Relaxed structures: P63/mmc VP(10-10) on P213 PdGa(100)

5 cells of VP(10-10) on 4 of PdGa(100), with [1-21-3] along [011]; the film is strained by −0.2% and −1.4% in the plane and +0.7% along its normal. The learned potential PET-MAD placed the film on the substrate, for up to three pairs of terminations. DFT then relaxed up to 6 Å on each side of the interface, with the rest of the substrate held and the rest of the film rigid, and the same atoms of each slab alone.

The interface (40 Ga, 50 P, 40 Pd and 50 V atoms), relaxed in r2SCAN+rVV10:
180
Lattice="4.8894 4.8894 0 -9.7789 9.7789 0 0 0 38.4" pbc="T T F"
Ga 1.675 1.848 6.811
Ga -3.215 6.737 6.811
Ga 1.675 6.737 6.811
Ga -3.215 11.627 6.811
Pd -4.107 4.258 6.864
Pd 0.782 4.258 6.864
Pd -8.997 9.148 6.864
Pd -4.107 9.148 6.864
Ga -1.65 4.172 7.501
Ga 3.239 4.172 7.501
Ga -6.54 9.061 7.501
Ga -1.65 9.061 7.501
Pd -0.738 1.752 7.712
Pd -5.628 6.641 7.712
Pd -0.738 6.641 7.712
Pd -5.628 11.531 7.712
Ga 0.75 3.23 9.195
Pd -3.159 5.651 9.204
Pd 1.731 5.651 9.204
Ga -4.139 8.119 9.195
Ga 0.75 8.119 9.195
Pd -8.048 10.54 9.204
Pd -3.159 10.54 9.204
Ga -4.139 13.009 9.195
Ga -0.777 0.781 10.075
Pd -1.739 3.185 10.144
Pd 3.151 3.185 10.144
Ga -5.666 5.671 10.075
Ga -0.777 5.671 10.075
Pd -6.628 8.074 10.144
Pd -1.738 8.074 10.144
Ga -5.666 10.56 10.075
Ga 1.677 1.677 11.622
Pd -4.193 4.193 11.55
Pd 0.696 4.193 11.55
Ga -3.213 6.566 11.622
Ga 1.677 6.566 11.622
Pd -9.083 9.083 11.55
Pd -4.193 9.083 11.55
Ga -3.212 11.456 11.622
Pd -0.733 1.754 12.55
Ga -1.7 4.144 12.508
Ga 3.198 4.124 12.499
Ga -6.579 9.009 12.491
Ga -1.688 9 12.514
Pd -5.592 11.508 12.548
Pd -5.583 6.634 12.581
Pd -0.694 6.636 12.587
Ga 0.754 3.207 13.988
Pd -3.152 5.598 14.031
Pd 1.753 5.605 14.012
Pd -8.049 10.477 13.958
Pd -3.151 10.461 13.981
Ga -4.121 12.97 14.002
Ga -4.131 8.088 14.09
Ga 0.741 8.119 14.079
Ga -0.735 0.85 14.894
Ga -0.756 5.675 14.943
Ga -5.647 10.489 14.874
Ga -0.758 10.503 14.905
Pd -6.651 12.866 14.923
Pd -6.627 8.086 14.984
Pd -1.76 3.217 15.063
Pd -1.776 8.084 15.062
Pd 0.783 4.14 16.366
Ga -3.186 11.468 16.441
Pd -4.257 13.982 16.363
Ga -3.19 6.545 16.549
Ga 1.591 6.63 16.481
Pd 0.656 9.047 16.569
Pd -4.221 9.133 16.564
Ga -8.06 11.402 16.586
Ga 3.132 4.303 17.098
Pd -5.675 6.622 17.283
Pd -5.542 11.537 17.265
Pd -0.632 1.79 17.396
Pd -0.78 6.714 17.401
Ga -6.917 8.897 17.449
Ga -1.386 4.286 17.468
Ga -1.781 9.133 17.498
P -3.333 4.009 18.841
P 2.562 6.061 18.906
P -4.135 6.96 18.944
P -5.072 9.876 18.863
P -6.179 12.821 19.103
V -7.104 10.832 19.744
V 1.64 4.053 19.752
V 4.538 5.02 19.798
V -2.245 5.928 19.81
V 0.654 6.978 19.837
V -6.106 7.967 19.836
V -3.239 8.906 19.847
V -0.316 9.917 19.752
V -1.374 3.047 19.88
V -4.245 11.83 19.885
P 0.67 2.075 20.596
P -8.14 8.91 20.623
P -2.257 10.899 20.645
P -0.306 4.98 20.661
P -1.29 7.936 20.663
P 3.098 4.518 21.556
P -3.736 5.484 21.572
P 2.107 7.446 21.614
P -4.707 8.425 21.606
P -5.701 11.341 21.582
V -0.793 1.579 22.461
V 2.12 2.553 22.464
V -1.776 4.516 22.489
V 1.146 5.474 22.486
V -5.691 6.46 22.485
V -2.747 7.448 22.484
V 0.161 8.422 22.492
V -6.68 9.4 22.473
V -3.721 10.389 22.479
V -4.711 13.319 22.466
P 0.177 3.524 23.404
P -0.802 6.464 23.414
P -1.78 9.406 23.41
P -8.626 10.381 23.395
P -2.759 12.338 23.403
P -3.247 4.022 24.29
P 2.62 5.978 24.29
P -4.225 6.956 24.29
P -5.203 9.89 24.29
P -6.181 12.823 24.29
V -1.291 3.045 25.212
V 1.643 4.023 25.213
V 4.576 5.001 25.212
V -2.269 5.979 25.212
V 0.665 6.957 25.213
V -6.18 7.935 25.213
V -3.247 8.913 25.212
V -0.313 9.89 25.213
V -7.158 10.868 25.213
V -4.225 11.846 25.212
P 0.664 2.067 26.134
P -0.314 5 26.134
P -1.292 7.934 26.134
P -8.137 8.912 26.134
P -2.27 10.868 26.134
P 3.11 4.511 27.011
P -3.736 5.489 27.011
P 2.132 7.445 27.011
P -4.713 8.423 27.011
P -5.691 11.357 27.011
V -0.824 1.57 27.929
V 2.154 2.563 27.93
V -1.802 4.504 27.929
V 1.176 5.497 27.93
V -5.67 6.474 27.93
V -2.78 7.437 27.929
V 0.198 8.43 27.93
V -6.647 9.408 27.93
V -3.758 10.371 27.929
V -4.736 13.305 27.929
P 0.176 3.533 28.778
P -0.801 6.467 28.778
P -1.779 9.4 28.778
P -8.625 10.378 28.778
P -2.757 12.334 28.778
P -3.245 4.022 29.842
P 2.622 5.978 29.842
P -4.223 6.956 29.842
P -5.201 9.89 29.842
P -6.179 12.823 29.842
V -1.191 3.076 30.543
V 1.546 3.989 30.542
V 4.676 5.032 30.543
V -2.169 6.01 30.543
V 0.568 6.923 30.542
V -6.277 7.901 30.542
V -3.147 8.944 30.543
V -0.409 9.856 30.542
V -7.255 10.834 30.542
V -4.125 11.877 30.543
P 0.666 2.068 31.631
P -0.312 5.002 31.631
P -1.29 7.936 31.631
P -8.135 8.913 31.631
P -2.267 10.869 31.631

The strained slab of P63/mmc VP(10-10) alone (50 P and 50 V atoms), relaxed in r2SCAN+rVV10:
100
Lattice="4.8894 4.8894 0 -9.7789 9.7789 0 0 0 25.92" pbc="T T F"
P -3.261 4.012 6.56
P 2.607 5.968 6.56
P -4.239 6.946 6.56
P -5.216 9.88 6.56
P -6.194 12.813 6.56
V -1.369 3.007 7.58
V 1.692 4.039 7.58
V 4.499 4.963 7.58
V -2.346 5.941 7.58
V 0.715 6.973 7.58
V -6.131 7.951 7.58
V -3.324 8.875 7.58
V -0.263 9.906 7.58
V -7.109 10.884 7.58
V -4.302 11.808 7.58
P 0.651 2.057 8.354
P -0.327 4.99 8.354
P -1.305 7.924 8.354
P -8.15 8.902 8.354
P -2.283 10.857 8.354
P 3.096 4.501 9.335
P -3.75 5.479 9.335
P 2.118 7.435 9.335
P -4.728 8.413 9.335
P -5.705 11.346 9.335
V -0.802 1.574 10.231
V 2.104 2.539 10.23
V -1.78 4.508 10.231
V 1.126 5.473 10.23
V -5.719 6.45 10.23
V -2.758 7.441 10.231
V 0.148 8.406 10.231
V -6.697 9.384 10.23
V -3.736 10.375 10.231
V -4.714 13.309 10.231
P 0.162 3.523 11.147
P -0.816 6.457 11.147
P -1.794 9.391 11.147
P -8.639 10.369 11.147
P -2.772 12.324 11.147
P -3.261 4.012 12.038
P 2.606 5.968 12.038
P -4.239 6.946 12.038
P -5.217 9.879 12.038
P -6.194 12.813 12.038
V -1.305 3.035 12.961
V 1.629 4.013 12.961
V 4.562 4.991 12.961
V -2.283 5.969 12.961
V 0.651 6.946 12.961
V -6.194 7.924 12.961
V -3.261 8.902 12.961
V -0.327 9.88 12.961
V -7.172 10.858 12.961
V -4.239 11.836 12.961
P 0.65 2.056 13.883
P -0.328 4.99 13.883
P -1.306 7.923 13.883
P -8.151 8.901 13.883
P -2.284 10.857 13.883
P 3.096 4.501 14.759
P -3.749 5.479 14.759
P 2.118 7.435 14.759
P -4.727 8.413 14.759
P -5.705 11.346 14.759
V -0.838 1.56 15.678
V 2.14 2.552 15.678
V -1.816 4.493 15.678
V 1.162 5.486 15.678
V -5.683 6.464 15.678
V -2.794 7.427 15.678
V 0.184 8.42 15.678
V -6.661 9.398 15.678
V -3.772 10.361 15.678
V -4.749 13.294 15.678
P 0.163 3.523 16.526
P -0.815 6.456 16.526
P -1.793 9.39 16.526
P -8.638 10.368 16.526
P -2.771 12.324 16.526
P -3.259 4.012 17.59
P 2.609 5.968 17.59
P -4.237 6.946 17.59
P -5.215 9.879 17.59
P -6.192 12.813 17.59
V -1.205 3.066 18.291
V 1.533 3.978 18.291
V 4.662 5.021 18.291
V -2.183 5.999 18.291
V 0.555 6.912 18.291
V -6.29 7.89 18.291
V -3.16 8.933 18.291
V -0.423 9.846 18.291
V -7.268 10.824 18.291
V -4.138 11.867 18.291
P 0.653 2.058 19.379
P -0.325 4.991 19.379
P -1.303 7.925 19.379
P -8.148 8.903 19.379
P -2.281 10.859 19.379
